Relaxed structures: R-3m RbSmO2(0001) on P42/mnm SnO2(100)

8 cells of RbSmO2(0001) on 6 of SnO2(100), with [1-100] along [001]; the film is strained by +3.6% and −0.2% in the plane and −0.7% along its normal. The learned potential PET-MAD placed the film on the substrate, for up to three pairs of terminations. DFT then relaxed up to 6 Å on each side of the interface, with the rest of the substrate held and the rest of the film rigid, and the same atoms of each slab alone.

The interface (144 O, 24 Rb, 24 Sm and 48 Sn atoms), relaxed in r2SCAN+rVV10:
240
Lattice="6.4097 0 0 0 14.2559 0 0 0 53.76" pbc="T T F"
O 3.204 1.725 6.877
O 6.409 1.725 6.877
O 3.204 6.477 6.877
O 6.409 6.477 6.877
O 3.204 11.229 6.877
O 6.409 11.229 6.877
Sn 1.601 2.321 7.912
Sn 4.806 2.321 7.912
Sn 1.601 7.073 7.912
Sn 4.806 7.073 7.912
Sn 1.601 11.825 7.912
Sn 4.806 11.825 7.912
O 0 3.425 8.771
O 3.205 3.425 8.771
O 0 8.177 8.771
O 3.205 8.177 8.771
O 0 12.929 8.771
O 3.205 12.929 8.771
O 1.601 0.973 9.429
O 4.806 0.973 9.429
O 1.601 5.725 9.429
O 4.806 5.725 9.429
O 1.601 10.477 9.429
O 4.806 10.477 9.429
Sn 3.203 0.005 10.313
Sn 6.408 0.005 10.313
Sn 3.203 4.757 10.313
Sn 6.408 4.757 10.313
Sn 3.203 9.509 10.313
Sn 6.408 9.509 10.313
O 1.601 3.822 11.221
O 4.806 3.822 11.221
O 1.601 8.574 11.221
O 4.806 8.574 11.221
O 1.601 13.326 11.221
O 4.806 13.326 11.221
O 0 1.451 11.773
O 3.205 1.451 11.773
O 0 6.203 11.773
O 3.205 6.203 11.773
O 0 10.955 11.773
O 3.205 10.955 11.773
Sn 1.602 2.376 12.685
Sn 4.807 2.376 12.685
Sn 1.602 7.128 12.685
Sn 4.807 7.128 12.685
Sn 1.602 11.88 12.685
Sn 4.807 11.88 12.685
O 0 3.299 13.609
O 3.205 3.299 13.609
O 0 8.052 13.609
O 3.205 8.052 13.609
O 0 12.803 13.609
O 3.205 12.803 13.609
O 1.602 0.923 14.138
O 4.807 0.923 14.138
O 1.602 5.676 14.138
O 4.807 5.676 14.138
O 1.602 10.427 14.138
O 4.807 10.427 14.138
Sn 0 0 15.062
Sn 3.205 0 15.062
Sn 0 4.752 15.062
Sn 3.205 4.752 15.062
Sn 0 9.504 15.062
Sn 3.205 9.504 15.062
O 1.602 3.828 15.985
O 4.807 3.828 15.985
O 1.602 8.58 15.985
O 4.807 8.58 15.985
O 1.602 13.332 15.985
O 4.807 13.332 15.985
O 0 1.452 16.514
O 3.205 1.452 16.514
O 0 6.204 16.514
O 3.205 6.204 16.514
O 0 10.956 16.514
O 3.205 10.956 16.514
Sn 1.602 2.376 17.438
Sn 4.807 2.376 17.438
Sn 1.602 7.128 17.438
Sn 4.807 7.128 17.438
Sn 1.602 11.88 17.438
Sn 4.807 11.88 17.438
O 0 3.299 18.361
O 3.205 3.299 18.361
O 0 8.052 18.361
O 3.205 8.052 18.361
O 0 12.803 18.361
O 3.205 12.803 18.361
O 1.602 0.923 18.89
O 4.807 0.923 18.89
O 1.602 5.676 18.89
O 4.807 5.676 18.89
O 1.602 10.427 18.89
O 4.807 10.427 18.89
Sn 0 0 19.813
Sn 3.205 0 19.813
Sn 0 4.752 19.813
Sn 3.205 4.752 19.813
Sn 0 9.504 19.813
Sn 3.205 9.504 19.813
O 1.601 3.837 20.753
O 4.808 3.836 20.753
O 1.601 8.589 20.754
O 4.808 8.589 20.754
O 1.601 13.338 20.753
O 4.808 13.338 20.753
O 0 1.447 21.283
O 3.204 1.435 21.298
O -0.001 6.202 21.285
O 3.204 6.19 21.298
O 3.204 10.935 21.299
O 6.409 10.948 21.285
Sn 1.597 2.376 22.185
Sn 4.811 2.375 22.185
Sn 1.597 7.132 22.186
Sn 4.812 7.132 22.187
Sn 1.597 11.876 22.186
Sn 4.812 11.876 22.186
O 3.204 3.317 23.112
O 6.409 3.327 23.133
O 0 8.08 23.146
O 3.204 8.07 23.12
O 3.204 12.817 23.11
O 6.409 12.828 23.133
O 1.588 1.038 23.738
O 4.819 1.036 23.735
O 1.588 5.796 23.737
O 4.819 5.796 23.737
O 1.587 10.54 23.743
O 4.821 10.542 23.744
Sn 3.203 4.723 24.54
Sn 3.204 14.219 24.539
Sn 6.407 4.692 24.622
Sn 6.408 9.441 24.643
Sn 3.204 9.473 24.552
Sn 6.407 14.188 24.626
O 1.631 4.162 25.697
O 4.772 4.16 25.697
O 1.641 8.927 25.732
O 4.767 8.916 25.725
O 1.635 13.648 25.696
O 4.771 13.655 25.7
Rb 3.167 7.305 28.069
Rb 3.14 10.836 28.126
Rb 3.166 0.1 28.198
Rb 3.17 3.664 28.16
O 4.248 9.046 30.049
O 4.257 1.902 30.091
O 4.256 5.478 30.059
O 4.25 12.597 30.078
O 1.211 0.128 30.203
O 1.21 3.684 30.195
O 1.216 7.256 30.159
O 1.217 10.826 30.168
Sm 5.465 0.127 31.124
Sm 5.465 3.694 31.111
Sm 5.461 7.257 31.089
Sm 5.462 10.818 31.1
Sm 2.229 1.911 31.293
Sm 2.231 5.481 31.26
Sm 2.227 9.036 31.261
Sm 2.226 12.595 31.289
O 0.038 5.482 32.337
O 0.038 9.036 32.332
O 3.319 0.124 32.437
O 0.036 1.91 32.359
O 3.32 3.699 32.425
O 3.321 7.258 32.411
O 3.319 10.812 32.422
O 0.037 12.592 32.352
Rb 1.169 0.127 34.423
Rb 4.374 1.909 34.423
Rb 1.169 3.691 34.423
Rb 4.374 5.473 34.423
Rb 1.169 7.255 34.423
Rb 4.374 9.037 34.423
Rb 1.169 10.819 34.423
Rb 4.374 12.601 34.423
O 5.454 0.127 36.488
O 2.249 1.909 36.488
O 5.454 3.691 36.488
O 2.249 5.473 36.488
O 5.454 7.255 36.488
O 2.249 9.037 36.488
O 5.454 10.819 36.488
O 2.249 12.601 36.488
Sm 3.307 0.127 37.652
Sm 0.102 1.909 37.652
Sm 3.307 3.691 37.652
Sm 0.102 5.473 37.652
Sm 3.307 7.255 37.652
Sm 0.102 9.037 37.652
Sm 3.307 10.819 37.652
Sm 0.102 12.601 37.652
O 1.159 0.127 38.817
O 4.363 1.909 38.817
O 1.159 3.691 38.817
O 4.363 5.473 38.817
O 1.159 7.255 38.817
O 4.363 9.037 38.817
O 1.159 10.819 38.817
O 4.363 12.601 38.817
Rb 5.442 0.127 40.881
Rb 2.238 1.909 40.881
Rb 5.442 3.691 40.881
Rb 2.238 5.473 40.881
Rb 5.442 7.255 40.881
Rb 2.238 9.037 40.881
Rb 5.442 10.819 40.881
Rb 2.238 12.601 40.881
O 3.31 0.123 42.9
O 3.31 3.687 42.9
O 3.31 7.251 42.9
O 3.31 10.815 42.9
O 0.167 1.905 42.96
O 0.167 5.469 42.96
O 0.167 9.033 42.96
O 0.167 12.597 42.96
Sm 4.404 1.906 43.969
Sm 4.404 5.47 43.969
Sm 4.404 9.034 43.969
Sm 4.404 12.598 43.969
Sm 1.146 0.124 44.12
Sm 1.146 3.688 44.12
Sm 1.146 7.252 44.12
Sm 1.146 10.816 44.12
O 5.404 0.123 45.047
O 5.404 3.687 45.047
O 5.404 7.251 45.047
O 5.404 10.815 45.047
O 2.339 1.905 45.167
O 2.339 5.469 45.167
O 2.339 9.033 45.167
O 2.339 12.597 45.167
Rb 3.471 0.125 46.955
Rb 3.471 3.689 46.955
Rb 3.471 7.253 46.955
Rb 3.471 10.817 46.955

The strained slab of R-3m RbSmO2(0001) alone (48 O, 24 Rb and 24 Sm atoms), relaxed in r2SCAN+rVV10:
96
Lattice="6.4097 0 0 0 14.2559 0 0 0 32" pbc="T T F"
Rb 3.111 0.128 6.639
Rb 3.112 3.692 6.641
Rb 3.111 7.257 6.639
Rb 3.11 10.821 6.64
O 4.243 1.909 8.343
O 4.242 5.477 8.343
O 4.243 9.04 8.343
O 4.244 12.604 8.343
O 1.217 0.128 8.488
O 1.213 3.694 8.486
O 1.218 7.258 8.488
O 1.215 10.822 8.487
Sm 5.444 0.127 9.454
Sm 5.453 3.691 9.454
Sm 5.444 7.255 9.456
Sm 5.446 10.819 9.454
Sm 2.194 12.601 9.65
Sm 2.2 1.908 9.652
Sm 2.199 5.473 9.65
Sm 2.197 9.037 9.65
O 3.341 0.131 10.741
O 0.038 1.913 10.669
O 3.336 3.693 10.741
O 0.039 5.475 10.67
O 3.342 7.257 10.741
O 0.038 9.04 10.67
O 3.338 10.821 10.741
O 0.039 12.604 10.67
Rb 1.16 0.129 12.772
Rb 4.365 1.911 12.772
Rb 1.16 3.693 12.772
Rb 4.365 5.475 12.772
Rb 1.16 7.257 12.772
Rb 4.365 9.039 12.772
Rb 1.16 10.821 12.772
Rb 4.365 12.603 12.772
O 5.445 0.129 14.837
O 2.24 1.911 14.837
O 5.445 3.693 14.837
O 2.24 5.475 14.837
O 5.445 7.257 14.837
O 2.24 9.039 14.837
O 5.445 10.821 14.837
O 2.24 12.603 14.837
Sm 3.298 0.129 16.001
Sm 0.093 1.911 16.001
Sm 3.298 3.693 16.001
Sm 0.093 5.475 16.001
Sm 3.298 7.257 16.001
Sm 0.093 9.039 16.001
Sm 3.298 10.821 16.001
Sm 0.093 12.603 16.001
O 1.15 0.129 17.166
O 4.354 1.911 17.166
O 1.15 3.693 17.166
O 4.354 5.475 17.166
O 1.15 7.257 17.166
O 4.354 9.039 17.166
O 1.15 10.821 17.166
O 4.354 12.603 17.166
Rb 5.434 0.129 19.231
Rb 2.229 1.911 19.231
Rb 5.434 3.693 19.231
Rb 2.229 5.475 19.231
Rb 5.434 7.257 19.231
Rb 2.229 9.039 19.231
Rb 5.434 10.821 19.231
Rb 2.229 12.603 19.231
O 3.301 0.125 21.249
O 3.301 3.689 21.249
O 3.301 7.253 21.249
O 3.301 10.817 21.249
O 0.158 1.907 21.309
O 0.158 5.471 21.309
O 0.158 9.035 21.309
O 0.158 12.599 21.309
Sm 4.395 1.908 22.318
Sm 4.395 5.472 22.318
Sm 4.395 9.036 22.318
Sm 4.395 12.6 22.318
Sm 1.137 0.126 22.47
Sm 1.137 3.69 22.47
Sm 1.137 7.254 22.47
Sm 1.137 10.818 22.47
O 5.396 0.125 23.396
O 5.396 3.689 23.396
O 5.396 7.253 23.396
O 5.396 10.817 23.396
O 2.33 1.907 23.516
O 2.33 5.471 23.516
O 2.33 9.035 23.516
O 2.33 12.599 23.516
Rb 3.462 0.128 25.305
Rb 3.462 3.691 25.305
Rb 3.462 7.255 25.305
Rb 3.462 10.819 25.305
